Relaxed structures: Imma SiB3(110) on P-3m1 HfS2(0001)

2 cells of SiB3(110) on 8 of HfS2(0001), with [001] along [1-100]; the film is strained by +1.4% and −3.6% in the plane and +0.6% along its normal. The learned potential PET-MAD placed the film on the substrate, for up to three pairs of terminations. DFT then relaxed up to 6 Å on each side of the interface, with the rest of the substrate held and the rest of the film rigid, and the same atoms of each slab alone.

The interface (168 B, 32 Hf, 64 S and 56 Si atoms), relaxed in r2SCAN+rVV10:
320
Lattice="0 6.287 0 -14.5193 0 0 0 0 60.48" pbc="T T F"
S -12.706 1.04 7.311
S -9.076 1.04 7.311
S -5.446 1.04 7.311
S -1.817 1.04 7.311
S -10.891 4.183 7.311
S -7.261 4.183 7.311
S -3.632 4.183 7.311
S -0.002 4.183 7.311
Hf -12.71 3.13 8.746
Hf -9.08 3.13 8.746
Hf -5.45 3.13 8.746
Hf -1.82 3.13 8.746
Hf -10.895 6.273 8.746
Hf -7.265 6.273 8.746
Hf -3.635 6.273 8.746
Hf -0.005 6.273 8.746
S -10.893 2.088 10.181
S -7.263 2.088 10.181
S -3.633 2.088 10.181
S -0.003 2.088 10.181
S -12.708 5.232 10.181
S -9.078 5.232 10.181
S -5.448 5.232 10.181
S -1.818 5.232 10.181
S -12.704 1.048 13.192
S -9.075 1.048 13.192
S -5.445 1.048 13.192
S -1.815 1.048 13.192
S -10.89 4.191 13.192
S -7.26 4.191 13.192
S -3.63 4.191 13.192
S 0 4.191 13.192
Hf -10.89 0 14.628
Hf -7.26 0 14.628
Hf -3.63 0 14.628
Hf 0 0 14.628
Hf -12.704 3.143 14.628
Hf -9.075 3.143 14.628
Hf -5.445 3.143 14.628
Hf -1.815 3.143 14.628
S -10.89 2.096 16.064
S -7.26 2.096 16.064
S -3.63 2.096 16.064
S 0 2.096 16.064
S -12.704 5.239 16.064
S -9.075 5.239 16.064
S -5.445 5.239 16.064
S -1.815 5.239 16.064
S -12.704 1.048 19.077
S -9.075 1.048 19.077
S -5.445 1.048 19.077
S -1.815 1.048 19.077
S -10.89 4.191 19.077
S -7.26 4.191 19.077
S -3.63 4.191 19.077
S 0 4.191 19.077
Hf -10.89 0 20.513
Hf -7.26 0 20.513
Hf -3.63 0 20.513
Hf 0 0 20.513
Hf -12.704 3.143 20.513
Hf -9.075 3.143 20.513
Hf -5.445 3.143 20.513
Hf -1.815 3.143 20.513
S -10.89 2.096 21.949
S -7.26 2.096 21.949
S -3.63 2.096 21.949
S 0 2.096 21.949
S -12.704 5.239 21.949
S -9.075 5.239 21.949
S -5.445 5.239 21.949
S -1.815 5.239 21.949
S -1.804 1.1 24.7
S -9.157 1.035 24.785
S -5.423 1.326 24.934
S -7.138 4.128 24.947
S -14.363 4.086 25.015
S -3.874 4.346 24.978
S -12.602 1.29 25.085
S -11.063 4.296 25.203
Hf -14.48 0.005 26.017
Hf -7.221 0.071 26.006
Hf -1.999 3.265 26.047
Hf -9.101 3.168 26.143
Hf -3.625 0.227 26.194
Hf -10.895 0.152 26.436
Hf -5.545 3.288 26.911
Hf -12.701 3.19 27.029
S -0.377 1.988 27.503
S -1.753 5.259 27.618
S -7.507 1.894 27.702
S -5.382 5.72 27.75
S -3.507 2.192 27.818
S -8.76 5.121 27.772
S -10.641 2.143 27.866
S -12.779 5.716 28.022
B -0.17 1.631 29.306
B -7.616 4.775 29.344
B -6.108 3.802 29.43
B -13.138 2.462 29.469
B -6.044 5.538 29.53
B -13.257 0.681 29.559
Si -1.185 4.78 29.817
Si -8.382 1.619 29.889
B -0.14 3.073 30.239
B -0.27 0.181 30.265
B -7.573 3.337 30.318
B -7.448 6.208 30.327
B -12.284 1.56 30.739
Si -3.059 2.083 30.741
B -5.073 4.676 30.666
B -1.145 1.633 30.756
Si -10.348 5.166 30.774
Si -3.142 4.395 30.932
B -8.427 4.765 30.88
Si -10.375 1.192 30.951
B -13.272 0.143 31.219
B -13.166 2.991 31.199
B -6.027 3.269 31.15
B -5.914 6.125 31.199
Si -5.078 1.564 31.636
Si -12.357 4.708 31.696
B -0.274 0.636 31.967
B -0.208 2.612 31.966
B -7.499 3.769 32.011
B -7.434 5.735 32.03
B -13.297 1.582 32.276
B -5.995 4.697 32.25
B -9.586 1.583 32.772
B -2.374 4.726 32.771
B -8.082 0.646 33.101
B -8.134 2.584 33.08
B -0.85 3.798 33.071
B -0.907 5.73 33.053
Si -10.488 4.763 33.245
Si -3.262 1.61 33.267
B -9.619 0.188 33.844
B -9.698 3.017 33.783
B -2.368 3.328 33.842
B -2.455 6.159 33.786
Si -12.507 1.185 34.126
Si -5.239 4.322 34.115
B -10.577 1.6 34.303
B -7.243 1.639 34.312
B -3.322 4.74 34.315
B -14.508 4.784 34.282
Si -5.317 2.019 34.432
Si -12.571 5.159 34.422
B -8.137 0.234 34.825
B -8.203 3.052 34.782
B -0.877 3.378 34.825
B -0.947 6.196 34.766
Si -0.108 1.646 35.383
Si -7.368 4.789 35.383
B -9.683 0.648 35.537
B -9.728 2.592 35.507
B -2.424 3.791 35.537
B -2.468 5.736 35.507
B -8.258 1.646 35.854
B -0.999 4.79 35.854
B -4.533 1.643 36.248
B -11.792 4.787 36.248
B -3.104 0.646 36.562
B -3.051 2.585 36.589
B -10.364 3.789 36.562
B -10.311 5.729 36.589
Si -12.669 1.623 36.718
Si -5.409 4.767 36.718
B -4.664 0.227 37.274
B -4.572 3.041 37.321
B -11.924 3.37 37.274
B -11.832 6.185 37.321
Si -7.465 2.04 37.671
Si -0.206 5.184 37.671
B -5.532 1.636 37.794
B -2.22 1.597 37.803
B -9.48 4.74 37.803
B -12.792 4.78 37.794
Si -0.29 1.199 37.927
Si -7.55 4.343 37.927
B -3.18 0.192 38.272
B -3.088 3.009 38.321
B -10.44 3.336 38.272
B -10.347 6.153 38.321
Si -9.604 1.613 38.882
Si -2.344 4.756 38.882
B -4.698 0.65 39.007
B -4.644 2.587 39.036
B -11.958 3.794 39.007
B -11.904 5.73 39.036
B -3.217 1.59 39.345
B -10.477 4.733 39.345
B -14.014 1.59 39.744
B -6.754 4.734 39.744
B -12.541 0.642 40.092
B -12.588 2.59 40.06
B -5.281 3.785 40.092
B -5.328 5.734 40.06
Si -7.644 1.59 40.214
Si -0.384 4.734 40.214
B -14.072 0.182 40.816
B -14.135 3.002 40.771
B -6.812 3.325 40.816
B -6.876 6.145 40.771
Si -2.428 1.2 41.167
Si -9.687 4.343 41.167
B -11.719 1.645 41.306
B -0.495 1.588 41.287
B -7.754 4.731 41.287
B -4.46 4.789 41.306
Si -9.789 2.04 41.423
Si -2.529 5.183 41.423
B -12.598 0.234 41.82
B -12.661 3.055 41.776
B -5.338 3.378 41.82
B -5.401 6.199 41.776
Si -4.569 1.646 42.377
Si -11.829 4.789 42.377
B -14.144 0.648 42.532
B -14.189 2.592 42.502
B -6.885 3.791 42.532
B -6.929 5.736 42.502
B -12.719 1.646 42.848
B -5.46 4.79 42.848
B -8.993 1.643 43.242
B -1.734 4.787 43.242
B -7.565 0.646 43.557
B -7.512 2.585 43.584
B -0.305 3.789 43.557
B -0.253 5.729 43.584
Si -2.61 1.623 43.712
Si -9.87 4.767 43.712
B -9.125 0.227 44.269
B -9.033 3.041 44.316
B -1.866 3.37 44.269
B -1.773 6.185 44.316
Si -11.926 2.04 44.666
Si -4.667 5.184 44.666
B -9.993 1.636 44.789
B -6.681 1.597 44.797
B -13.941 4.74 44.797
B -2.734 4.78 44.789
Si -4.751 1.199 44.922
Si -12.01 4.343 44.922
B -7.641 0.192 45.266
B -7.548 3.009 45.316
B -0.382 3.336 45.266
B -0.289 6.153 45.316
Si -14.065 1.613 45.876
Si -6.805 4.756 45.876
B -9.159 0.65 46.002
B -9.105 2.587 46.03
B -1.899 3.794 46.002
B -1.845 5.73 46.03
B -7.678 1.59 46.34
B -0.418 4.733 46.34
B -3.956 1.59 46.739
B -11.215 4.734 46.739
B -2.482 0.642 47.086
B -2.529 2.59 47.055
B -9.742 3.785 47.086
B -9.789 5.734 47.055
Si -12.105 1.59 47.208
Si -4.845 4.734 47.208
B -4.013 0.182 47.81
B -4.077 3.002 47.766
B -11.273 3.325 47.81
B -11.336 6.145 47.766
Si -6.901 1.207 48.156
Si -14.161 4.35 48.156
B -4.964 1.596 48.292
B -1.636 1.637 48.285
B -12.224 4.739 48.292
B -8.896 4.78 48.285
Si -14.216 2.034 48.447
Si -6.956 5.177 48.447
B -2.592 3.047 48.739
B -9.852 6.191 48.739
B -2.515 0.222 48.801
B -9.775 3.365 48.801
Si -8.979 1.619 49.32
Si -1.719 4.763 49.32
B -4.063 0.651 49.526
B -4.111 2.603 49.497
B -11.322 3.794 49.526
B -11.371 5.747 49.497
B -2.619 1.655 49.805
B -9.878 4.798 49.805
B -13.43 1.667 50.31
B -6.17 4.81 50.31
B -11.986 0.654 50.605
B -11.944 2.624 50.637
B -4.726 3.797 50.605
B -4.684 5.768 50.637
Si -7.121 1.665 50.865
Si -14.381 4.809 50.865
B -13.548 0.215 51.334
B -6.288 3.359 51.334
B -13.486 3.112 51.365
B -6.226 6.255 51.365
Si -1.822 2.046 51.624
Si -9.082 5.19 51.624
Si -9.138 1.196 51.771
B -11.04 1.639 51.845
B -14.453 1.654 51.811
Si -1.878 4.34 51.771
B -7.194 4.797 51.811
B -3.78 4.782 51.845
B -12.018 0.148 52.346
B -4.758 3.292 52.346
B -11.953 3.096 52.383
B -4.694 6.239 52.383
Si -3.741 1.632 52.68
Si -11.001 4.775 52.68
B -13.474 0.834 52.946
B -6.215 3.978 52.946
B -13.443 2.45 52.953
B -6.183 5.594 52.953
B -12.078 1.615 53.213
B -4.819 4.758 53.213

The strained slab of Imma SiB3(110) alone (168 B and 56 Si atoms), relaxed in r2SCAN+rVV10:
224
Lattice="0 6.287 0 -14.5193 0 0 0 0 38.4" pbc="T T F"
B -0.132 1.655 7.284
B -7.391 4.799 7.284
B -13.302 0.831 7.543
B -6.042 3.974 7.543
B -13.273 2.419 7.57
B -6.013 5.562 7.57
Si -8.46 1.637 7.985
Si -1.2 4.78 7.985
B -0.261 0.192 8.136
B -7.521 3.335 8.136
B -0.202 3.093 8.213
B -7.461 6.237 8.213
Si -3.141 1.984 8.589
Si -10.401 5.128 8.589
B -12.305 1.605 8.72
B -1.203 1.618 8.677
B -5.045 4.749 8.72
B -8.463 4.762 8.677
Si -10.44 1.142 8.86
Si -3.18 4.285 8.86
B -13.265 0.14 9.137
B -6.005 3.283 9.137
B -13.21 3.026 9.206
B -5.95 6.169 9.206
Si -5.095 1.579 9.614
Si -12.355 4.723 9.614
B -0.279 0.641 9.877
B -0.242 2.556 9.925
B -7.539 3.784 9.878
B -7.501 5.699 9.925
B -13.33 1.574 10.219
B -6.07 4.717 10.219
B -9.595 1.573 10.671
B -2.335 4.716 10.671
B -8.112 0.633 11.003
B -8.156 2.577 10.961
B -0.852 3.777 11.003
B -0.897 5.721 10.961
Si -3.228 1.626 11.118
Si -10.487 4.769 11.118
B -9.711 3.019 11.672
B -2.451 6.162 11.672
B -9.636 0.185 11.751
B -2.377 3.329 11.751
Si -12.517 1.168 12.048
Si -5.257 4.311 12.048
B -10.594 1.604 12.206
B -7.245 1.637 12.194
B -3.335 4.748 12.206
B -14.504 4.78 12.194
Si -5.306 2.002 12.33
Si -12.566 5.145 12.33
B -8.146 0.242 12.728
B -8.209 3.055 12.668
B -0.887 3.386 12.728
B -0.949 6.199 12.668
Si -0.118 1.653 13.286
Si -7.377 4.797 13.286
B -9.693 0.655 13.44
B -9.737 2.6 13.41
B -2.433 3.799 13.44
B -2.478 5.744 13.41
B -8.268 1.654 13.757
B -1.008 4.797 13.757
B -4.542 1.651 14.151
B -11.802 4.794 14.151
B -3.114 0.653 14.465
B -3.061 2.592 14.492
B -10.373 3.797 14.465
B -10.32 5.736 14.492
Si -12.678 1.631 14.621
Si -5.419 4.774 14.621
B -4.674 0.234 15.178
B -4.582 3.049 15.224
B -11.933 3.378 15.178
B -11.841 6.192 15.224
Si -7.475 2.047 15.574
Si -0.215 5.191 15.574
B -5.542 1.644 15.697
B -2.23 1.604 15.706
B -9.489 4.748 15.706
B -12.802 4.787 15.697
Si -0.299 1.206 15.83
Si -7.559 4.35 15.83
B -3.19 0.2 16.175
B -3.097 3.017 16.224
B -10.449 3.343 16.175
B -10.357 6.16 16.224
Si -9.613 1.62 16.785
Si -2.353 4.764 16.785
B -4.708 0.658 16.91
B -4.653 2.594 16.939
B -11.967 3.801 16.91
B -11.913 5.738 16.939
B -3.227 1.597 17.248
B -10.486 4.741 17.248
B -14.023 1.598 17.648
B -6.764 4.741 17.648
B -12.55 0.649 17.995
B -12.597 2.598 17.963
B -5.29 3.793 17.995
B -5.337 5.741 17.963
Si -7.653 1.598 18.117
Si -0.394 4.741 18.117
B -14.081 0.189 18.719
B -14.145 3.009 18.674
B -6.821 3.333 18.719
B -6.885 6.152 18.674
Si -2.437 1.207 19.07
Si -9.697 4.351 19.07
B -0.504 1.595 19.191
B -11.729 1.653 19.209
B -7.764 4.739 19.191
B -4.469 4.796 19.209
Si -9.798 2.047 19.326
Si -2.539 5.191 19.326
B -12.607 0.242 19.723
B -12.67 3.063 19.679
B -5.348 3.386 19.723
B -5.41 6.206 19.679
Si -4.578 1.653 20.28
Si -11.838 4.797 20.28
B -14.154 0.655 20.435
B -14.198 2.6 20.405
B -6.894 3.799 20.435
B -6.939 5.744 20.405
B -12.729 1.654 20.751
B -5.469 4.797 20.751
B -9.003 1.651 21.145
B -1.743 4.794 21.145
B -7.574 0.653 21.46
B -7.522 2.592 21.487
B -0.315 3.797 21.46
B -0.262 5.736 21.487
Si -2.62 1.631 21.616
Si -9.88 4.774 21.616
B -9.135 0.234 22.172
B -9.043 3.049 22.219
B -1.875 3.378 22.172
B -1.783 6.192 22.219
Si -11.936 2.047 22.569
Si -4.676 5.191 22.569
B -10.003 1.644 22.692
B -6.69 1.604 22.7
B -13.95 4.748 22.7
B -2.743 4.787 22.692
Si -4.76 1.206 22.825
Si -12.02 4.35 22.825
B -7.651 0.2 23.17
B -7.558 3.017 23.219
B -0.391 3.343 23.17
B -0.298 6.16 23.219
Si -14.074 1.62 23.779
Si -6.814 4.764 23.779
B -9.168 0.658 23.905
B -9.114 2.594 23.933
B -1.909 3.801 23.905
B -1.855 5.738 23.933
B -7.687 1.597 24.243
B -0.428 4.741 24.243
B -3.965 1.598 24.642
B -11.225 4.741 24.642
B -2.492 0.649 24.989
B -2.538 2.598 24.958
B -9.751 3.793 24.989
B -9.798 5.741 24.958
Si -12.114 1.598 25.111
Si -4.854 4.741 25.111
B -4.022 0.189 25.713
B -4.086 3.009 25.669
B -11.282 3.333 25.713
B -11.346 6.152 25.669
Si -6.911 1.214 26.059
Si -14.17 4.358 26.059
B -4.974 1.603 26.195
B -1.645 1.644 26.188
B -12.233 4.747 26.195
B -8.905 4.788 26.188
Si -14.225 2.041 26.35
Si -6.966 5.185 26.35
B -2.601 3.055 26.642
B -9.861 6.198 26.642
B -2.525 0.23 26.704
B -9.784 3.373 26.704
Si -8.988 1.627 27.223
Si -1.729 4.77 27.223
B -4.072 0.658 27.429
B -4.12 2.611 27.4
B -11.332 3.802 27.429
B -11.38 5.754 27.4
B -2.628 1.663 27.708
B -9.888 4.806 27.708
B -13.439 1.674 28.213
B -6.179 4.817 28.213
B -11.995 0.661 28.508
B -11.953 2.632 28.54
B -4.736 3.805 28.508
B -4.694 5.775 28.54
Si -7.131 1.673 28.768
Si -14.391 4.816 28.768
B -13.557 0.223 29.238
B -6.298 3.366 29.238
B -13.495 3.119 29.268
B -6.236 6.263 29.268
Si -1.832 2.054 29.527
Si -9.091 5.197 29.527
Si -9.147 1.204 29.674
B -11.049 1.646 29.748
B -14.463 1.661 29.714
Si -1.887 4.347 29.674
B -7.203 4.805 29.714
B -3.789 4.79 29.748
B -12.027 0.156 30.249
B -4.767 3.299 30.249
B -11.963 3.103 30.286
B -4.703 6.247 30.286
Si -3.751 1.639 30.583
Si -11.01 4.783 30.583
B -13.484 0.842 30.849
B -6.224 3.985 30.849
B -13.452 2.458 30.857
B -6.193 5.601 30.857
B -12.088 1.622 31.116
B -4.828 4.766 31.116
